Relaxed structures: P42/mnm MgF2(110) on Pnma Ca2GeO4(101)

4 cells of MgF2(110) on 1 of Ca2GeO4(101), with [1-10] along [010]; the film is strained by +4.4% and +3.3% in the plane and −1.1% along its normal. The learned potential PET-MAD placed the film on the substrate, for up to three pairs of terminations. DFT then relaxed up to 6 Å on each side of the interface, with the rest of the substrate held and the rest of the film rigid, and the same atoms of each slab alone.

The interface (32 Ca, 96 F, 16 Ge, 48 Mg and 64 O atoms), relaxed in r2SCAN+rVV10:
256
Lattice="6.7692 0 0 0 12.5038 0 0 0 51.2" pbc="T T F"
Ca 0.317 3.781 6.523
Ca 6.438 10.451 6.528
O 0.238 0.034 6.811
O 3.221 12.416 6.84
O 1.692 5.325 6.891
O 5.295 4.866 7.284
Ca 5.001 0.869 7.736
O 1.434 10.27 7.731
Ge 1.763 12.03 7.671
Ca 5.067 7.015 7.919
O 5.119 9.332 7.866
O 6.488 2.696 8.349
O 3.725 2.652 8.476
Ge 1.704 5.987 8.473
Ge 5.055 3.749 8.65
O 0.319 7.033 8.875
O 3.089 7.004 8.902
O 1.719 0.126 9.356
Ge 5.06 10.134 9.421
O 5.105 11.913 9.384
Ca 1.73 2.524 9.626
Ca 1.669 8.889 9.584
O 1.684 4.824 9.827
O 5.083 4.58 10.198
O 3.642 9.83 10.415
O 6.456 9.801 10.456
Ca 0.037 12.137 10.946
Ca 0.021 5.94 10.998
Ca 3.361 5.926 11.008
Ca 3.379 12.167 10.954
O 0.294 1.977 11.536
O 3.098 1.984 11.554
O 1.693 7.415 11.647
O 5.077 7.034 12.117
Ca 5.077 3.026 12.259
Ca 5.077 9.312 12.335
O 5.077 11.733 12.53
Ge 1.692 1.611 12.561
O 1.692 12.327 12.559
O 3.677 4.853 13.1
O 6.477 4.853 13.1
Ge 1.692 8.164 13.216
Ge 5.077 5.876 13.478
O 0.292 9.187 13.594
O 3.092 9.187 13.594
O 5.077 1.713 14.134
Ge 5.077 12.43 14.132
O 1.692 2.307 14.164
Ca 1.692 4.728 14.358
Ca 1.692 11.014 14.434
O 1.692 7.006 14.576
O 5.077 6.643 15.047
O 3.677 12.053 15.155
O 6.477 12.053 15.155
Ca 0 1.865 15.725
Ca 3.385 1.865 15.725
Ca 0 8.117 15.725
Ca 3.385 8.117 15.725
O 0.292 4.18 16.294
O 3.092 4.18 16.294
O 1.692 9.591 16.402
O 5.077 9.228 16.873
Ca 5.077 5.219 17.015
Ca 5.077 11.506 17.091
O 5.077 1.423 17.285
O 1.692 2.017 17.315
Ge 1.692 3.804 17.317
O 3.677 7.047 17.855
O 6.477 7.047 17.855
Ge 1.692 10.358 17.971
Ge 5.077 8.069 18.233
O 0.292 11.38 18.349
O 3.092 11.38 18.349
Ge 5.077 2.119 18.888
O 5.077 3.906 18.89
O 1.692 4.5 18.919
Ca 1.692 6.921 19.114
Ca 1.692 0.704 19.19
O 1.692 9.199 19.332
O 5.052 8.839 19.811
O 3.681 1.742 19.905
O 6.469 1.721 19.894
Ca 0.002 4.022 20.468
Ca 3.403 4.052 20.505
Ca 6.739 10.299 20.478
Ca 3.365 10.286 20.557
O 0.255 6.346 20.946
O 3.083 6.364 20.99
O 1.642 11.79 21.038
Ca 5.075 1.183 21.8
Ca 5.099 7.306 21.81
O 5.045 11.345 21.891
Ge 1.646 6.029 21.979
O 5.141 3.554 22.081
O 1.671 4.246 22.06
Ge 1.584 0.06 22.612
O 6.559 9.143 22.619
O 3.781 9.079 22.824
O 0.274 1.151 22.945
O 3.023 1.089 22.964
Ge 5.191 10.101 23.162
O 1.672 6.831 23.497
Ge 5.108 4.184 23.722
O 5.053 5.952 23.652
Ca 1.621 2.853 23.812
Ca 1.699 9.074 23.835
O 1.813 11.289 23.777
O 3.601 3.802 24.572
Ca 3.564 12.282 24.702
O 6.416 3.713 24.812
Ca 3.203 6.031 24.81
O 5.238 10.717 24.823
F 2.402 1.359 26.025
F 2.18 7.793 26.071
F 2.444 10.864 26.225
F 1.85 4.707 26.272
Mg 6.318 4.299 26.663
Mg 5.651 10.747 26.81
F 4.134 6.354 27.003
F 4.465 12.461 26.993
F 0.157 9.203 27.077
Mg 2.627 3.03 27.16
F 4.652 2.969 27.171
F 0.07 6.193 27.22
F 0.223 12.333 27.155
F 0.506 2.73 27.341
F 4.342 9.214 27.25
Mg 2.291 9.298 27.343
Mg 5.815 1.402 27.393
Mg 5.566 7.68 27.376
Mg 2.193 12.406 27.412
Mg 2.111 6.199 27.519
F 2.519 1.454 28.561
F 2.47 4.553 28.592
F 2.232 7.777 28.626
F 2.268 10.832 28.636
F 5.825 4.55 29.223
F 5.712 10.813 29.179
F 5.731 1.396 29.288
F 5.711 7.688 29.276
Mg 2.401 1.449 30.532
F 1.072 2.986 30.525
F 3.723 2.999 30.549
Mg 5.781 3.019 30.497
Mg 2.399 4.543 30.537
F 1.062 6.123 30.48
F 3.689 6.148 30.507
Mg 5.756 6.084 30.498
F 3.674 9.256 30.527
Mg 5.733 9.276 30.505
Mg 5.744 12.342 30.518
F 1.043 12.403 30.501
F 3.688 12.362 30.537
Mg 2.356 7.706 30.572
F 1.018 9.26 30.563
Mg 2.347 10.821 30.562
F 5.756 1.433 31.79
F 5.756 4.559 31.79
F 5.756 7.684 31.79
F 5.756 10.81 31.79
F 2.372 1.433 32.489
F 2.372 4.559 32.489
F 2.372 7.685 32.489
F 2.372 10.811 32.489
Mg 5.756 1.434 33.743
F 0.312 2.991 33.744
Mg 2.37 2.996 33.743
F 4.432 3.001 33.744
Mg 5.756 4.56 33.743
F 0.312 6.117 33.744
Mg 2.37 6.122 33.743
F 4.432 6.127 33.744
Mg 5.756 7.686 33.743
F 0.312 9.243 33.744
Mg 2.37 9.248 33.743
F 4.432 9.253 33.744
Mg 5.756 10.812 33.743
F 0.312 12.369 33.744
Mg 2.37 12.373 33.743
F 4.432 12.379 33.744
F 2.372 1.433 34.996
F 2.372 4.559 34.996
F 2.372 7.684 34.996
F 2.372 10.81 34.996
F 5.756 1.433 35.695
F 5.756 4.559 35.695
F 5.756 7.685 35.695
F 5.756 10.811 35.695
Mg 2.372 1.434 36.949
F 3.696 2.991 36.95
Mg 5.755 2.996 36.95
Mg 2.372 4.56 36.949
F 3.696 6.117 36.95
Mg 5.755 6.122 36.95
Mg 2.372 7.686 36.949
F 3.696 9.243 36.95
Mg 5.755 9.248 36.95
Mg 2.372 10.812 36.949
F 3.696 12.369 36.95
Mg 5.755 12.373 36.95
F 1.048 3.001 36.95
F 1.048 6.127 36.95
F 1.048 9.253 36.95
F 1.048 12.379 36.95
F 5.756 1.433 38.203
F 5.756 4.559 38.203
F 5.756 7.684 38.203
F 5.756 10.81 38.203
F 2.372 1.433 38.901
F 2.372 4.559 38.901
F 2.372 7.685 38.901
F 2.372 10.811 38.901
Mg 2.37 2.996 40.131
Mg 2.37 6.122 40.131
Mg 2.37 9.248 40.131
Mg 2.37 12.373 40.131
Mg 5.756 1.433 40.203
F 0.321 2.995 40.173
F 4.422 2.995 40.17
Mg 5.756 4.559 40.203
F 0.321 6.121 40.173
F 4.422 6.121 40.17
Mg 5.756 7.684 40.203
F 0.321 9.247 40.173
F 4.422 9.247 40.17
Mg 5.756 10.81 40.203
F 0.321 12.373 40.173
F 4.422 12.373 40.17
F 2.371 1.432 41.407
F 2.371 4.558 41.407
F 2.371 7.684 41.407
F 2.371 10.81 41.407
F 5.758 1.434 42.162
F 5.758 4.559 42.162
F 5.758 7.686 42.162
F 5.758 10.811 42.162
Mg 2.372 1.433 43.318
Mg 2.372 4.559 43.318
Mg 2.372 7.686 43.318
Mg 2.372 10.811 43.318
F 1.121 2.995 43.512
F 3.623 2.996 43.512
Mg 5.756 2.997 43.548
F 1.121 6.121 43.512
F 3.623 6.122 43.512
Mg 5.756 6.123 43.548
F 1.121 9.247 43.512
F 3.623 9.248 43.512
Mg 5.756 9.249 43.548
F 1.121 12.373 43.512
F 3.623 12.374 43.512
Mg 5.756 12.375 43.548
F 5.757 1.433 44.663
F 5.757 4.559 44.663
F 5.757 7.685 44.663
F 5.757 10.811 44.663

The strained slab of P42/mnm MgF2(110) alone (96 F and 48 Mg atoms), relaxed in r2SCAN+rVV10:
144
Lattice="6.7692 0 0 0 12.5038 0 0 0 32" pbc="T T F"
F 2.354 1.419 6.693
F 2.354 4.545 6.692
F 2.354 7.671 6.693
F 2.353 10.796 6.692
F 0.22 2.982 7.843
Mg 2.353 2.982 7.792
F 4.487 2.982 7.842
F 0.22 6.108 7.844
Mg 2.353 6.108 7.792
F 4.487 6.108 7.843
F 0.22 9.234 7.843
Mg 2.353 9.234 7.792
F 4.487 9.234 7.843
F 0.221 12.36 7.844
Mg 2.353 12.359 7.791
F 4.487 12.36 7.844
Mg 5.739 1.419 8.027
Mg 5.738 4.545 8.027
Mg 5.738 7.671 8.027
Mg 5.738 10.797 8.028
F 2.354 1.418 9.194
F 2.353 4.545 9.194
F 2.353 7.671 9.194
F 2.353 10.797 9.194
F 5.738 1.419 9.942
F 5.739 4.545 9.942
F 5.738 7.671 9.942
F 5.738 10.797 9.942
Mg 2.354 1.419 11.148
Mg 2.354 4.545 11.149
Mg 2.354 7.671 11.149
Mg 2.354 10.797 11.149
F 1.019 2.982 11.182
F 3.689 2.982 11.182
Mg 5.739 2.982 11.215
F 1.019 6.108 11.182
F 3.689 6.108 11.184
Mg 5.738 6.108 11.215
F 1.019 9.234 11.182
F 3.689 9.234 11.182
Mg 5.738 9.234 11.215
F 1.019 12.36 11.182
F 3.689 12.36 11.182
Mg 5.738 12.36 11.215
F 5.738 1.419 12.444
F 5.738 4.545 12.444
F 5.738 7.671 12.444
F 5.738 10.797 12.444
F 2.354 1.42 13.143
F 2.354 4.546 13.143
F 2.354 7.672 13.143
F 2.354 10.797 13.143
Mg 5.739 1.421 14.397
F 0.294 2.978 14.398
Mg 2.353 2.982 14.398
F 4.414 2.988 14.399
Mg 5.739 4.546 14.397
F 0.294 6.104 14.398
Mg 2.353 6.108 14.398
F 4.414 6.114 14.399
Mg 5.739 7.672 14.397
F 0.294 9.229 14.398
Mg 2.353 9.234 14.398
F 4.414 9.24 14.399
Mg 5.739 10.798 14.397
F 0.294 12.355 14.398
Mg 2.353 12.36 14.398
F 4.414 12.366 14.399
F 2.353 1.419 15.651
F 2.353 4.545 15.651
F 2.353 7.671 15.651
F 2.353 10.797 15.651
F 5.738 1.42 16.349
F 5.738 4.546 16.349
F 5.738 7.672 16.349
F 5.738 10.797 16.349
Mg 2.354 1.421 17.603
F 1.03 2.988 17.605
F 3.679 2.978 17.604
Mg 5.737 2.982 17.604
Mg 2.354 4.546 17.603
F 1.03 6.114 17.605
F 3.679 6.104 17.604
Mg 5.737 6.108 17.604
Mg 2.354 7.672 17.603
F 1.03 9.24 17.605
F 3.679 9.229 17.604
Mg 5.737 9.234 17.604
Mg 2.354 10.798 17.603
F 1.03 12.366 17.605
F 3.679 12.355 17.604
Mg 5.737 12.36 17.604
F 5.738 1.419 18.857
F 5.738 4.545 18.857
F 5.738 7.671 18.857
F 5.738 10.797 18.857
F 2.354 1.42 19.555
F 2.354 4.546 19.555
F 2.354 7.672 19.555
F 2.354 10.797 19.555
F 0.303 2.981 20.827
Mg 2.352 2.982 20.785
F 4.404 2.982 20.825
F 0.303 6.107 20.827
Mg 2.352 6.108 20.785
F 4.404 6.108 20.825
F 0.303 9.233 20.827
Mg 2.352 9.234 20.785
F 4.404 9.234 20.825
F 0.303 12.359 20.827
Mg 2.352 12.36 20.785
F 4.404 12.36 20.825
Mg 5.738 1.419 20.857
Mg 5.738 4.545 20.857
Mg 5.738 7.671 20.857
Mg 5.738 10.797 20.857
F 2.353 1.419 22.061
F 2.353 4.545 22.061
F 2.353 7.671 22.061
F 2.353 10.796 22.061
F 5.739 1.42 22.816
F 5.739 4.546 22.816
F 5.739 7.672 22.816
F 5.739 10.798 22.816
Mg 2.354 1.42 23.973
Mg 2.354 4.546 23.973
Mg 2.354 7.672 23.973
Mg 2.354 10.798 23.973
F 1.103 2.982 24.166
F 3.605 2.982 24.166
Mg 5.738 2.983 24.202
F 1.103 6.108 24.166
F 3.605 6.108 24.166
Mg 5.738 6.109 24.202
F 1.103 9.234 24.166
F 3.605 9.234 24.166
Mg 5.738 9.235 24.202
F 1.103 12.36 24.166
F 3.605 12.36 24.166
Mg 5.738 12.361 24.202
F 5.739 1.42 25.317
F 5.739 4.546 25.317
F 5.739 7.672 25.317
F 5.739 10.798 25.317
